Relaxed structures: BeCu2SiSe4

Superlattices of BeCu2SiSe4 and BeCu2SiS4 were built with (010) interfaces. Each has n planes of Se and then n of S, and n was varied. Indices refer to the conventional cell of the ordered crystal (Amm2). Each stands free: its atoms and lattice relaxed, so the two kinds of layer share one in-plane lattice. The two pure crystals are given unstrained, in the same structure.

BeCu2SiSe4 (Amm2), relaxed in PBEsol (GPAW):
{"group": "Amm2", "cell": {"a": 3.78, "b": 7.505, "c": 11.018}, "sites": [["Be", "2a", 0, 0, 0.9903], ["Cu", "4e", 0.5, 0.2339, 0.7497], ["Se", "2b", 0.5, 0, 0.3718], ["Se", "2b", 0.5, 0, 0.8898], ["Se", "4d", 0, 0.2425, 0.1207], ["Si", "2a", 0, 0, 0.5073]]}

BeCu2SiSe2S2 (Amm2), 1 + 1 superlattice, relaxed in PBEsol (GPAW) (doubtful: the cells may differ in a second way, such as a distortion that only some of them made, so their differences needn't come from the stated change):
{"group": "Amm2", "cell": {"a": 3.705, "b": 7.204, "c": 10.746}, "sites": [["Be", "2a", 0, 0, 0.001], ["Cu", "4e", 0.5, 0.2253, 0.7383], ["S", "4d", 0, 0.2489, 0.1211], ["Se", "2b", 0.5, 0, 0.3727], ["Se", "2b", 0.5, 0, 0.8958], ["Si", "2a", 0, 0, 0.5117]]}

BeCu2SiSe2S2 (Pm), 2 + 2 superlattice, relaxed in PBEsol (GPAW) (doubtful: the cells may differ in a second way, such as a distortion that only some of them made, so their differences needn't come from the stated change):
{"group": "Pm", "cell": {"a": 7.297, "b": 3.662, "c": 10.732, "beta": 90.17}, "sites": [["Be", "1a", 0.0155, 0, 0.995], ["Be", "1a", 0.4862, 0, 0.4855], ["Cu", "1b", 0.2479, 0.5, 0.7409], ["Cu", "1b", 0.2838, 0.5, 0.2381], ["Cu", "1b", 0.7183, 0.5, 0.2587], ["Cu", "1b", 0.7468, 0.5, 0.7621], ["S", "1a", 0.2534, 0, 0.1169], ["S", "1a", 0.2577, 0, 0.6173], ["S", "1b", 0.4896, 0.5, 0.3928], ["S", "1b", 0.4924, 0.5, 0.8781], ["Se", "1a", 0.737, 0, 0.6211], ["Se", "1a", 0.7569, 0, 0.1207], ["Se", "1b", 0.0048, 0.5, 0.3704], ["Se", "1b", 0.0083, 0.5, 0.8874], ["Si", "1a", 0.0056, 0, 0.5121], ["Si", "1a", 0.4958, 0, 0.0031]]}

BeCu2SiSe2S2 (Amm2), 3 + 3 superlattice, relaxed in r2SCAN (VASP) (doubtful: the cells may differ in a second way, such as a distortion that only some of them made, so their differences needn't come from the stated change):
{"group": "Amm2", "cell": {"a": 3.674, "b": 21.93, "c": 10.83}, "sites": [["Be", "2a", 0, 0, 0.3458], ["Be", "4d", 0, 0.1608, 0.8387], ["Cu", "4e", 0.5, 0.0681, 0.5943], ["Cu", "4e", 0.5, 0.0818, 0.0911], ["Cu", "4e", 0.5, 0.2456, 0.0746], ["S", "2b", 0.5, 0, 0.4395], ["S", "2b", 0.5, 0, 0.9514], ["S", "4d", 0, 0.0793, 0.2162], ["S", "4d", 0, 0.0801, 0.7169], ["Se", "4d", 0, 0.2486, 0.7126], ["Se", "4e", 0.5, 0.1618, 0.9436], ["Se", "4e", 0.5, 0.1618, 0.459], ["Si", "2a", 0, 0, 0.8289], ["Si", "4d", 0, 0.1623, 0.3203]]}

BeCu2SiSe2S2 (Amm2), 3 + 3 superlattice, relaxed in PBEsol (GPAW) (doubtful: the cells may differ in a second way, such as a distortion that only some of them made, so their differences needn't come from the stated change):
{"group": "Amm2", "cell": {"a": 3.686, "b": 21.807, "c": 10.716}, "sites": [["Be", "2a", 0, 0, 0.3225], ["Be", "4d", 0, 0.1604, 0.8297], ["Cu", "4e", 0.5, 0.0674, 0.071], ["Cu", "4e", 0.5, 0.0818, 0.5751], ["Cu", "4e", 0.5, 0.2458, 0.5917], ["S", "2b", 0.5, 0, 0.2285], ["S", "2b", 0.5, 0, 0.7124], ["S", "4d", 0, 0.0784, 0.4527], ["S", "4d", 0, 0.0806, 0.9513], ["Se", "4d", 0, 0.2477, 0.9554], ["Se", "4e", 0.5, 0.161, 0.2049], ["Se", "4e", 0.5, 0.1618, 0.7235], ["Si", "2a", 0, 0, 0.8343], ["Si", "4d", 0, 0.1622, 0.3456]]}

BeCu2SiS4 (Amm2), relaxed in PBEsol (GPAW):
{"group": "Amm2", "cell": {"a": 3.542, "b": 7.096, "c": 10.473}, "sites": [["Be", "2a", 0, 0, 0.9896], ["Cu", "4e", 0.5, 0.236, 0.7504], ["S", "2b", 0.5, 0, 0.3767], ["S", "2b", 0.5, 0, 0.8902], ["S", "4d", 0, 0.2452, 0.1171], ["Si", "2a", 0, 0, 0.5087]]}
